Relaxed structures from a DFT study of an O vacancy holding one H in amorphous InGaZnO4

They can include metastable forms and reference structures, such as a clean host or a free molecule. Learned potentials proposed many of the starting structures, and made any amorphous part.

A periodic cell (Ga24HIn24O95Zn24, charge +1), relaxed in r2SCAN:
168
Lattice="12.9591 0 0 0 12.9591 0 0 0 12.9591" pbc="T T T"
O 7.585 0.448 0.165
O 10.461 0.604 0.194
Zn 1.19 10.159 0.187
O 3.345 5.653 0.261
In 5.364 6.148 0.371
Zn 11.31 9.774 0.491
In 10.268 2.636 0.555
Zn 8.771 8.291 0.789
In 12.046 6.92 0.93
O 2.783 9.678 1.146
Zn 11.829 12.686 1.147
O 0.44 0.898 1.164
O 9.685 4.513 1.22
O 7.681 6.778 1.196
O 12.648 10.925 1.297
O 6.665 2.577 1.526
O 10.494 8.32 1.524
In 2.537 4.259 1.624
In 4.359 11.03 1.585
O 3.494 12.91 1.649
O 6.098 9.587 1.69
O 8.951 11.41 1.709
Ga 7.106 0.843 1.915
O 4.02 2.913 2.065
Zn 1.655 12.632 2.138
O 0.828 7.011 2.188
O 5.588 5.372 2.259
O 0.623 3.957 2.414
Ga 7.349 10.819 2.35
O 6.176 12.287 2.458
O 10.95 2.486 2.58
Ga 5.642 3.571 2.693
In 2.263 8.389 2.652
Ga 3.687 1.323 2.869
O 11.476 5.997 2.926
Ga 7.647 6.309 2.996
O 8.482 0.967 3.136
In 12.89 2.035 3.076
O 4.13 7.695 3.062
Ga 12.566 10.892 3.237
Zn 9.829 12.484 3.243
O 11.71 12.545 3.172
In 10.158 4.307 3.271
Ga 0.363 5.582 3.251
O 1.425 11.158 3.336
O 1.93 1.277 3.508
O 2.838 5.233 3.539
O 8.113 4.618 3.64
Zn 10.615 7.851 3.609
Ga 4.578 6.021 3.845
O 4.21 10.704 3.809
In 5.502 9.016 3.909
O 11.877 9.371 3.954
O 7.382 10.007 3.968
O 5.067 1.314 4.119
O 6.324 6.97 4.144
O 8.806 7.332 4.137
O 5.364 4.129 4.483
Zn 5.132 12.33 4.454
O 1.924 8.844 4.681
Ga 2.444 10.8 4.916
In 8.031 1.046 5.098
O 0.499 5.485 5.074
O 12.925 1.738 5.162
O 9.407 12.084 5.189
O 10.813 4.027 5.319
Zn 7.181 4.488 5.311
O 3.048 12.605 5.387
Ga 1.75 1.154 5.451
In 2.402 4.741 5.569
O 11.282 7.23 5.596
Ga 7.483 7.667 5.564
Zn 8.09 10.689 5.567
O 4.026 6.265 5.738
In 12.884 8.927 5.767
O 6.712 12.432 5.757
In 4.866 2.551 5.939
O 2.753 2.706 5.901
Ga 11.781 5.465 5.864
O 0.641 10.928 5.92
O 5.976 8.775 6.047
O 7.063 2.642 6.063
Zn 11.427 2.304 6.199
In 3.041 8.075 6.36
O 8.656 8.944 6.488
O 9.566 1.484 6.593
O 7.108 6.024 6.586
O 3.392 10.153 6.583
Ga 10.234 8.016 6.907
Ga 9.922 12.581 6.892
O 1.153 7.966 7.206
O 1.384 0.369 7.269
O 11.401 9.378 7.282
Ga 0.147 11.888 7.35
Ga 5.333 6.024 7.361
In 3.364 12.145 7.446
O 4.728 1.02 7.467
O 4.807 4.209 7.55
Ga 6.298 12.812 7.524
O 2.034 5.112 7.646
Zn 8.102 2.428 7.737
O 12.07 5.406 7.667
O 11.536 12.767 7.658
O 4.294 7.479 8.03
In 5.352 9.438 7.999
O 8.722 11.706 8.001
O 12.452 2.437 8.144
O 9.646 6.874 8.205
O 5.293 11.481 8.185
Zn 8.102 5.744 8.43
Zn 8.592 9.778 8.374
In 0.693 6.497 8.512
Ga 3.302 4.262 8.641
O 7.129 0.988 8.682
Zn 1.387 1.726 8.651
O 8.292 3.87 8.936
Ga 12.159 4.051 8.867
Zn 11.908 9.545 9.133
O 0.143 11.057 9.062
O 6.235 6.106 9.172
O 7.044 9.084 9.211
Zn 11.612 0.983 9.268
O 2.925 2.611 9.338
O 2.725 12.381 9.405
In 4.832 1.574 9.566
Zn 8.521 12.956 9.616
O 9.852 1.429 9.792
O 12.374 7.682 9.804
O 4.104 9.481 9.813
O 9.974 9.292 9.853
O 10.821 4.386 10.102
O 0.469 4.794 10.069
O 3.618 5.362 10.148
Ga 9.381 3.163 10.242
In 10.346 7.079 10.18
In 4.022 7.468 10.174
Zn 6.128 4.624 10.336
Ga 1.119 12.041 10.256
O 0.329 0.804 10.433
Zn 7.057 7.635 10.457
H 2.071 7.515 10.619
O 5.015 0.02 10.829
O 5.845 2.837 10.787
O 8.498 6.418 10.809
In 3.87 11.246 10.838
Ga 9.047 10.142 11.198
O 8.195 11.816 11.151
Zn 0.61 7.623 11.395
Ga 12.053 4.835 11.598
In 2.207 4.905 11.599
O 1.851 11.276 11.726
O 5.439 7.612 11.793
O 8.788 3.211 11.975
Zn 6.39 12.447 11.956
O 10.84 6.212 12.171
O 7.963 9.037 12.194
In 0.615 1.852 12.293
O 11.951 3.141 12.313
O 6.595 4.864 12.294
O 10.301 10.893 12.315
O 0.459 5.867 12.438
Zn 6.78 2.841 12.497
O 5.154 10.96 12.527
In 8.644 5.388 12.649
O 2.095 3.174 12.672
Zn 6.047 9.265 12.678
O 12.844 8.671 12.772
Ga 9.144 12.305 12.936

A periodic cell (Ga24HIn24O95Zn24, charge +1), relaxed in HSE06:
168
Lattice="12.9591 0 0 0 12.9591 0 0 0 12.9591" pbc="T T T"
O 7.558 0.45 0.171
O 10.439 0.607 0.222
O 3.35 5.637 0.247
Zn 1.197 10.154 0.189
In 5.364 6.104 0.332
In 10.294 2.638 0.548
Zn 11.327 9.782 0.486
Zn 8.78 8.282 0.783
In 12.062 6.931 0.918
O 0.434 0.912 1.169
O 9.694 4.495 1.211
O 7.708 6.762 1.197
O 2.767 9.682 1.184
Zn 11.825 12.699 1.169
O 12.661 10.931 1.3
O 6.653 2.58 1.537
O 10.512 8.316 1.507
In 2.553 4.266 1.618
In 4.341 11.027 1.593
O 6.07 9.604 1.7
O 8.91 11.422 1.715
O 3.484 12.901 1.665
Ga 7.105 0.851 1.925
O 4.011 2.908 2.055
O 5.564 5.381 2.236
O 0.832 7.02 2.189
Zn 1.645 12.642 2.16
O 0.65 3.967 2.404
Ga 7.314 10.834 2.356
O 6.161 12.306 2.465
O 10.984 2.506 2.565
Ga 5.622 3.585 2.677
In 2.262 8.384 2.675
Ga 3.683 1.323 2.868
O 11.485 5.992 2.905
Ga 7.668 6.333 2.998
In 12.914 2.067 3.076
O 4.117 7.713 3.11
O 8.467 0.973 3.16
Ga 0.367 5.585 3.237
Ga 12.559 10.886 3.236
O 11.678 12.514 3.171
In 10.174 4.306 3.254
Zn 9.801 12.47 3.254
O 1.405 11.177 3.366
O 1.932 1.287 3.51
O 2.854 5.229 3.537
O 8.15 4.655 3.642
Zn 10.628 7.85 3.603
Ga 4.582 6.03 3.842
O 4.206 10.71 3.815
In 5.491 9.027 3.929
O 11.887 9.368 3.97
O 7.351 10.029 3.974
O 5.04 1.32 4.132
O 6.328 6.975 4.129
O 8.802 7.376 4.129
O 5.372 4.129 4.468
Zn 5.138 12.335 4.452
O 1.915 8.846 4.689
Ga 2.436 10.8 4.925
In 8.026 1.045 5.114
O 12.935 1.739 5.148
O 0.507 5.469 5.054
O 9.398 12.078 5.204
O 10.831 4.025 5.298
Zn 7.181 4.483 5.286
O 3.035 12.604 5.404
Ga 1.757 1.161 5.452
In 2.411 4.752 5.562
O 11.282 7.214 5.594
Ga 7.48 7.671 5.556
Zn 8.11 10.669 5.564
O 4.021 6.276 5.739
In 12.887 8.937 5.778
O 6.71 12.458 5.764
In 4.864 2.556 5.936
O 2.761 2.721 5.884
Ga 11.796 5.457 5.851
O 0.649 10.919 5.955
O 7.058 2.645 6.062
O 5.984 8.774 6.05
Zn 11.431 2.298 6.185
In 3.037 8.076 6.364
O 8.664 8.927 6.496
O 9.558 1.48 6.586
O 7.109 6.026 6.569
O 3.383 10.143 6.579
Ga 10.24 7.995 6.904
Ga 9.92 12.582 6.897
O 1.153 7.949 7.195
O 1.387 0.38 7.274
O 11.403 9.35 7.286
Ga 5.339 6.028 7.359
Ga 0.149 11.905 7.358
In 3.357 12.133 7.443
O 4.719 1.036 7.484
O 4.797 4.224 7.542
Ga 6.27 12.829 7.519
O 2.028 5.112 7.634
O 11.541 12.79 7.634
Zn 8.087 2.42 7.745
O 12.077 5.395 7.653
O 4.309 7.483 8.031
In 5.362 9.433 8.004
O 8.764 11.686 8.018
O 5.283 11.47 8.139
O 12.457 2.444 8.156
O 9.656 6.872 8.22
Zn 8.115 5.736 8.389
Zn 8.602 9.762 8.384
In 0.686 6.491 8.498
Ga 3.299 4.277 8.635
O 7.14 0.966 8.669
Zn 1.385 1.737 8.652
Ga 12.159 4.057 8.867
O 8.276 3.865 8.959
Zn 11.902 9.545 9.132
O 0.11 11.084 9.073
O 6.264 6.086 9.159
O 7.042 9.074 9.207
Zn 11.621 0.983 9.267
O 2.929 2.624 9.332
O 2.716 12.349 9.394
In 4.802 1.57 9.584
Zn 8.529 12.94 9.611
O 9.857 1.424 9.79
O 12.366 7.672 9.791
O 4.12 9.477 9.817
O 9.969 9.29 9.884
O 10.826 4.368 10.101
O 0.462 4.807 10.063
O 3.572 5.388 10.132
Ga 9.393 3.15 10.245
In 10.341 7.092 10.193
In 4.011 7.472 10.169
Zn 6.238 4.575 10.3
Ga 1.116 12.041 10.258
Zn 7.049 7.616 10.449
O 0.341 0.803 10.457
H 2.07 7.535 10.587
O 5.85 2.813 10.78
In 3.857 11.232 10.836
O 5.006 12.954 10.803
O 8.513 6.441 10.854
Ga 9.04 10.148 11.222
O 8.193 11.82 11.166
Zn 0.594 7.617 11.381
Ga 12.06 4.836 11.592
In 2.203 4.907 11.596
O 1.854 11.257 11.711
O 5.428 7.596 11.79
O 8.804 3.203 11.974
Zn 6.372 12.43 11.956
O 10.865 6.212 12.164
O 7.952 9.057 12.215
In 0.623 1.858 12.305
O 11.966 3.143 12.309
O 6.619 4.846 12.281
O 10.284 10.899 12.34
O 0.468 5.869 12.429
Zn 6.795 2.82 12.495
O 5.126 10.953 12.531
O 2.093 3.181 12.659
In 8.652 5.375 12.658
Zn 6.032 9.258 12.687
O 12.85 8.671 12.765
Ga 9.125 12.313 12.949

A periodic cell (Ga24HIn24O95Zn24, net moment 1 μB), relaxed in r2SCAN:
168
Lattice="12.9591 0 0 0 12.9591 0 0 0 12.9591" pbc="T T T"
O 7.694 0.476 0.151
O 10.52 0.665 0.224
O 3.346 5.827 0.208
Zn 1.127 10.274 0.184
In 5.406 6.292 0.468
Zn 11.299 9.797 0.465
In 10.254 2.696 0.578
In 12.082 6.94 0.894
Zn 8.813 8.266 0.85
O 2.888 9.584 0.892
O 0.477 0.951 1.173
O 7.636 6.819 1.227
Zn 11.877 12.737 1.175
O 9.549 4.528 1.273
O 12.629 10.936 1.314
O 6.655 2.576 1.487
O 10.553 8.339 1.524
In 2.554 4.321 1.552
In 4.443 11.077 1.604
O 3.486 12.902 1.601
O 6.115 9.644 1.658
O 9.052 11.419 1.668
Ga 7.162 0.862 1.881
O 3.989 2.918 2.048
Zn 1.643 12.635 2.142
O 0.855 7.079 2.172
O 5.572 5.346 2.271
Ga 7.435 10.846 2.288
O 0.657 3.996 2.396
O 6.24 12.293 2.413
O 10.972 2.537 2.592
In 2.293 8.46 2.628
Ga 5.626 3.543 2.678
Ga 3.668 1.324 2.847
O 11.516 6.011 2.88
O 4.172 7.706 2.913
Ga 7.651 6.261 3.004
O 8.529 0.935 3.117
In 12.927 2.09 3.063
Ga 0.414 5.623 3.235
O 1.51 11.017 3.22
O 11.776 12.534 3.208
In 10.17 4.349 3.287
Ga 12.603 10.871 3.253
Zn 9.887 12.446 3.253
O 1.93 1.208 3.515
O 2.826 5.262 3.487
Zn 10.645 7.815 3.602
O 8.104 4.588 3.665
Ga 4.558 6.035 3.817
In 5.582 9.006 3.797
O 7.515 9.936 3.838
O 4.243 10.676 3.769
O 11.916 9.339 3.934
O 5.075 1.276 4.064
O 6.314 6.966 4.113
O 8.822 7.287 4.126
O 5.351 4.081 4.464
Zn 5.104 12.318 4.477
O 1.979 8.835 4.674
Ga 2.445 10.77 4.922
In 8.027 0.955 5.066
O 12.926 1.75 5.141
O 0.535 5.495 5.056
O 9.44 11.968 5.167
O 10.826 4.088 5.31
Zn 7.144 4.452 5.317
O 3.06 12.563 5.365
Ga 1.725 1.149 5.49
Ga 7.49 7.629 5.537
Zn 8.078 10.587 5.51
In 2.429 4.712 5.552
O 11.276 7.211 5.578
O 3.999 6.249 5.682
O 6.727 12.313 5.706
O 2.792 2.67 5.824
In 12.865 8.905 5.766
O 0.621 10.935 5.836
In 4.896 2.5 5.912
Ga 11.847 5.474 5.906
O 6.089 8.903 5.907
O 7.093 2.581 6.016
Zn 11.401 2.365 6.163
In 3.003 8.025 6.38
O 9.575 1.361 6.52
O 7.064 6.019 6.541
O 8.634 8.891 6.511
O 3.398 10.143 6.619
Ga 10.215 7.965 6.9
Ga 9.954 12.481 6.868
O 1.105 7.916 7.168
O 11.335 9.381 7.208
O 1.403 0.324 7.289
Ga 0.178 11.85 7.344
O 4.88 0.899 7.37
Ga 5.294 6.019 7.426
In 3.469 12.161 7.426
O 4.812 4.172 7.482
Ga 6.474 12.621 7.529
Zn 8.211 2.363 7.649
O 2.06 5.038 7.633
O 12.146 5.486 7.7
In 5.353 9.38 7.836
O 11.509 12.569 7.785
O 4.344 7.568 7.941
O 8.582 11.701 7.928
O 12.055 2.507 7.991
O 9.587 6.839 8.193
O 5.339 11.394 8.242
Zn 8.075 5.638 8.329
Zn 8.475 9.73 8.385
O 7.181 0.953 8.642
Ga 3.295 4.108 8.601
In 0.823 6.483 8.606
O 8.517 3.825 8.748
Ga 12.126 4.059 8.835
O 0.264 10.745 8.916
Zn 1.717 1.159 9.106
O 6.294 6.007 9.109
Zn 11.792 9.454 9.066
O 3.166 2.391 9.202
O 6.885 9.105 9.241
Zn 11.678 1.052 9.251
In 5.167 1.684 9.405
O 2.693 12.308 9.386
Zn 8.621 0.018 9.593
O 12.232 7.657 9.802
O 9.884 9.312 9.784
O 9.887 1.427 9.86
O 10.805 4.476 10.118
O 0.459 4.674 10.085
O 3.727 5.065 10.134
Ga 1.61 10.907 10.067
Ga 9.399 3.178 10.211
In 10.259 7 10.177
H 1.8 7.189 10.187
Zn 6.771 7.521 10.31
O 0.296 1.135 10.381
O 3.147 9.812 10.384
Zn 5.692 4.766 10.476
O 6.141 2.922 10.664
O 5.101 0.279 10.892
O 8.392 6.634 10.944
O 8.255 11.842 11.115
Ga 9.13 10.178 11.198
In 3.78 11.756 11.199
Zn 0.558 7.612 11.305
In 2.236 4.945 11.519
Ga 12.056 4.841 11.587
O 1.686 11.563 11.818
O 5.349 7.835 11.944
In 3.275 8.348 11.925
Zn 6.528 12.533 11.877
O 8.81 3.299 11.952
O 10.816 6.205 12.208
O 10.426 10.977 12.235
In 0.596 1.898 12.263
O 6.498 4.949 12.325
O 11.949 3.219 12.424
O 0.465 5.905 12.394
O 8.098 9.239 12.365
Zn 6.815 2.926 12.461
O 5.241 11.098 12.539
In 8.605 5.425 12.636
Zn 6.228 9.425 12.646
O 2.092 3.249 12.668
O 12.871 8.726 12.704
Ga 9.248 12.342 12.913

A periodic cell (Ga24HIn24O95Zn24, net moment 1 μB), relaxed in HSE06:
168
Lattice="12.9591 0 0 0 12.9591 0 0 0 12.9591" pbc="T T T"
O 7.67 0.469 0.165
O 3.356 5.792 0.209
Zn 1.138 10.261 0.179
O 10.496 0.669 0.251
In 5.405 6.255 0.448
Zn 11.322 9.799 0.46
In 10.273 2.699 0.57
Zn 8.824 8.252 0.831
In 12.094 6.945 0.883
O 2.882 9.573 0.918
O 0.469 0.965 1.17
O 7.658 6.803 1.225
Zn 11.879 12.743 1.177
O 9.553 4.511 1.261
O 12.647 10.939 1.31
O 6.648 2.58 1.497
O 10.567 8.332 1.504
In 2.562 4.312 1.55
In 4.424 11.073 1.618
O 3.48 12.893 1.62
O 6.1 9.664 1.682
O 9.019 11.431 1.684
Ga 7.16 0.872 1.893
O 3.985 2.908 2.036
O 0.854 7.08 2.173
Zn 1.634 12.655 2.156
O 5.558 5.351 2.262
Ga 7.409 10.867 2.309
O 0.674 3.999 2.39
O 6.223 12.314 2.424
O 10.996 2.555 2.579
In 2.297 8.438 2.636
Ga 5.608 3.552 2.666
Ga 3.665 1.324 2.85
O 11.522 6.007 2.862
Ga 7.671 6.287 3.007
O 4.167 7.719 2.95
O 8.513 0.941 3.141
In 12.938 2.11 3.065
Ga 0.414 5.62 3.223
Ga 12.602 10.868 3.244
O 1.495 11.046 3.24
O 11.758 12.514 3.194
In 10.185 4.349 3.272
Zn 9.873 12.446 3.264
O 1.93 1.229 3.514
O 2.838 5.25 3.482
Zn 10.656 7.818 3.596
O 8.145 4.63 3.674
Ga 4.558 6.04 3.814
In 5.572 9.014 3.814
O 4.244 10.684 3.772
O 11.924 9.343 3.944
O 7.48 9.968 3.86
O 5.051 1.281 4.077
O 6.318 6.969 4.102
O 8.817 7.335 4.119
O 5.36 4.075 4.452
Zn 5.124 12.322 4.463
O 1.976 8.845 4.663
Ga 2.433 10.776 4.923
O 0.541 5.482 5.039
In 8.035 0.963 5.083
O 12.933 1.747 5.13
O 9.454 11.973 5.182
O 10.85 4.092 5.29
Zn 7.144 4.45 5.297
O 3.041 12.567 5.373
Ga 1.73 1.158 5.492
In 2.433 4.721 5.547
Ga 7.485 7.633 5.532
Zn 8.12 10.582 5.512
O 11.272 7.204 5.577
O 3.985 6.256 5.671
O 6.739 12.342 5.71
O 2.797 2.684 5.816
In 12.862 8.915 5.774
In 4.893 2.504 5.908
Ga 11.861 5.476 5.897
O 6.082 8.885 5.907
O 0.624 10.924 5.863
O 7.088 2.583 6.016
Zn 11.416 2.375 6.165
In 3.004 8.034 6.364
O 9.569 1.362 6.524
O 7.06 6.022 6.533
O 8.633 8.882 6.52
O 3.389 10.141 6.606
Ga 10.213 7.951 6.9
Ga 9.957 12.491 6.881
O 1.111 7.897 7.137
O 11.335 9.358 7.21
O 1.403 0.326 7.295
O 4.867 0.904 7.374
Ga 5.298 6.024 7.423
Ga 0.182 11.854 7.355
In 3.462 12.153 7.414
O 4.803 4.187 7.472
Ga 6.444 12.641 7.516
O 2.057 5.031 7.627
Zn 8.194 2.356 7.658
O 12.161 5.487 7.69
In 5.364 9.373 7.823
O 11.517 12.575 7.784
O 4.349 7.574 7.916
O 8.608 11.697 7.939
O 12.048 2.521 7.999
O 9.584 6.84 8.204
O 5.332 11.382 8.195
Zn 8.076 5.625 8.309
Zn 8.481 9.732 8.396
O 7.168 0.942 8.641
Ga 3.292 4.106 8.593
In 0.832 6.486 8.589
O 8.514 3.818 8.755
Ga 12.131 4.073 8.834
O 0.261 10.745 8.926
Zn 1.727 1.148 9.115
O 6.301 6.005 9.108
Zn 11.779 9.457 9.068
O 3.173 2.388 9.191
O 6.878 9.101 9.229
Zn 11.684 1.06 9.256
In 5.149 1.661 9.419
O 2.701 12.286 9.373
Zn 8.616 0.013 9.591
O 12.216 7.65 9.784
O 9.877 9.32 9.808
O 9.885 1.425 9.856
O 10.809 4.473 10.114
O 0.456 4.68 10.086
O 3.713 5.051 10.132
Ga 1.617 10.897 10.059
Ga 9.412 3.174 10.207
In 10.258 6.999 10.178
H 1.803 7.178 10.154
Zn 6.792 7.517 10.302
O 0.307 1.139 10.396
O 3.146 9.8 10.388
Zn 5.685 4.748 10.459
O 6.101 2.901 10.675
O 5.101 0.234 10.87
O 8.412 6.657 10.981
O 8.255 11.849 11.128
Ga 9.127 10.19 11.218
In 3.776 11.732 11.196
Zn 0.522 7.59 11.288
In 2.238 4.947 11.522
Ga 12.063 4.84 11.58
O 1.704 11.544 11.807
O 8.818 3.297 11.945
In 3.288 8.351 11.925
Zn 6.515 12.508 11.893
O 5.345 7.826 11.976
O 10.838 6.204 12.201
In 0.6 1.911 12.267
O 6.514 4.945 12.309
O 10.41 10.984 12.263
O 11.952 3.218 12.411
O 0.473 5.901 12.391
O 8.091 9.259 12.381
Zn 6.825 2.923 12.456
In 8.61 5.41 12.637
O 5.214 11.084 12.553
O 2.085 3.255 12.661
O 12.879 8.72 12.695
Zn 6.222 9.414 12.682
Ga 9.23 12.348 12.934

A periodic cell (Ga24HIn24O95Zn24, charge -1), relaxed in r2SCAN:
168
Lattice="12.9591 0 0 0 12.9591 0 0 0 12.9591" pbc="T T T"
Zn 1.172 10.119 0.147
O 7.554 0.41 0.15
O 10.383 0.61 0.269
O 3.328 5.62 0.262
In 5.323 6.191 0.366
Zn 11.287 9.775 0.481
In 10.152 2.631 0.674
Zn 8.752 8.318 0.802
In 12.046 6.92 0.894
O 0.418 0.925 1.105
Zn 11.832 12.697 1.095
O 7.662 6.806 1.202
O 2.751 9.692 1.157
O 9.499 4.472 1.333
O 12.639 10.939 1.266
O 6.672 2.569 1.494
O 10.48 8.322 1.528
In 2.522 4.243 1.638
In 4.338 11.023 1.572
O 3.501 12.915 1.623
O 6.049 9.569 1.669
O 8.933 11.368 1.693
Ga 7.072 0.825 1.889
O 4.033 2.911 2.064
Zn 1.642 12.666 2.059
O 5.612 5.369 2.245
O 0.826 6.95 2.168
Ga 7.322 10.785 2.312
O 0.602 3.944 2.429
O 6.161 12.262 2.433
In 2.265 8.329 2.605
O 10.908 2.517 2.687
Ga 5.657 3.569 2.667
Ga 3.688 1.319 2.856
O 11.452 6.007 2.909
In 12.868 2.013 3.05
Ga 7.639 6.292 2.988
O 4.141 7.657 3.01
O 8.464 0.938 3.096
O 11.692 12.558 3.134
Ga 12.569 10.913 3.203
Zn 9.814 12.452 3.203
Ga 0.312 5.559 3.266
O 1.41 11.24 3.317
In 10.159 4.351 3.369
O 1.928 1.282 3.47
O 2.853 5.208 3.546
Zn 10.609 7.849 3.6
O 8.11 4.627 3.703
Ga 4.585 5.993 3.842
O 4.213 10.701 3.793
In 5.488 8.997 3.886
O 11.879 9.384 3.92
O 7.372 9.985 3.937
O 5.087 1.294 4.088
O 6.319 6.968 4.136
O 8.8 7.335 4.123
Zn 5.137 12.316 4.442
O 5.376 4.11 4.464
O 1.957 8.887 4.599
Ga 2.436 10.809 4.874
In 8.041 1.04 5.062
O 12.922 1.715 5.136
O 0.503 5.46 5.077
O 9.415 12.049 5.153
Zn 7.158 4.487 5.347
Ga 1.747 1.143 5.421
O 10.86 4.115 5.44
O 3.05 12.605 5.365
Zn 8.08 10.669 5.54
In 2.407 4.726 5.584
O 11.282 7.232 5.617
Ga 7.48 7.665 5.555
O 4.038 6.256 5.728
In 12.874 8.938 5.733
O 6.733 12.415 5.721
O 2.779 2.672 5.838
In 4.877 2.529 5.918
O 0.633 10.938 5.894
O 7.072 2.62 6.048
Ga 11.879 5.521 6.042
O 5.967 8.781 6.034
Zn 11.47 2.364 6.213
In 3.071 8.083 6.297
O 9.576 1.464 6.543
O 8.653 8.941 6.489
O 7.117 6.037 6.572
O 3.368 10.161 6.559
Ga 10.247 8.032 6.935
Ga 9.926 12.567 6.85
O 1.148 7.855 6.99
O 1.384 0.377 7.258
O 11.407 9.406 7.281
Ga 0.153 11.889 7.336
O 4.772 0.982 7.426
Ga 5.351 6.024 7.401
In 3.378 12.145 7.428
O 4.842 4.194 7.526
Ga 6.348 12.768 7.504
O 11.529 12.759 7.635
Zn 8.144 2.408 7.707
O 2.012 4.935 7.651
O 12.285 5.541 7.837
O 4.279 7.461 8.044
In 5.321 9.394 8.028
O 8.687 11.727 7.959
O 12.439 2.483 8.082
O 5.312 11.45 8.142
O 9.68 6.861 8.215
Zn 8.148 5.706 8.4
Zn 8.554 9.784 8.373
Ga 3.345 4.217 8.641
O 7.141 0.984 8.663
Zn 1.393 1.752 8.65
In 1.034 6.669 8.651
O 8.475 3.855 8.836
Ga 12.336 4.092 8.923
O 0.136 11.061 9.045
O 6.326 6.036 9.124
Zn 11.626 1.025 9.202
O 7.015 9.083 9.227
Zn 11.882 9.55 9.158
O 3.006 2.54 9.3
O 2.709 12.365 9.382
In 4.913 1.561 9.525
Zn 8.554 0.018 9.605
O 9.887 1.437 9.815
O 9.919 9.325 9.819
O 4.024 9.503 9.771
O 12.345 7.785 9.928
O 10.897 4.443 10.109
Ga 9.456 3.198 10.234
O 3.767 5.267 10.191
In 10.386 7.053 10.207
In 3.575 7.544 10.225
Ga 1.1 12.056 10.239
O 0.315 0.815 10.398
O 0.528 4.048 10.388
Zn 5.87 4.707 10.419
Zn 6.934 7.549 10.382
O 5.883 2.846 10.756
In 3.834 11.249 10.829
O 5.027 12.953 10.782
O 8.51 6.534 10.883
O 8.191 11.827 11.119
Ga 9.014 10.133 11.188
Zn 0.743 7.662 11.402
In 2.221 4.824 11.57
Ga 12.054 4.736 11.665
O 5.34 7.604 11.723
H 2.344 8.108 11.682
O 1.82 11.303 11.725
Zn 6.383 12.406 11.922
O 8.802 3.253 11.953
In 0.57 1.948 12.218
O 6.562 4.896 12.302
O 0.464 5.872 12.329
O 10.814 6.111 12.263
O 7.924 9.144 12.278
O 10.292 10.902 12.291
Zn 6.8 2.88 12.458
O 11.855 3.125 12.518
O 5.12 10.947 12.508
Zn 5.984 9.226 12.628
O 2.117 3.138 12.744
In 8.637 5.41 12.666
O 12.798 8.661 12.798
Ga 9.119 12.281 12.929
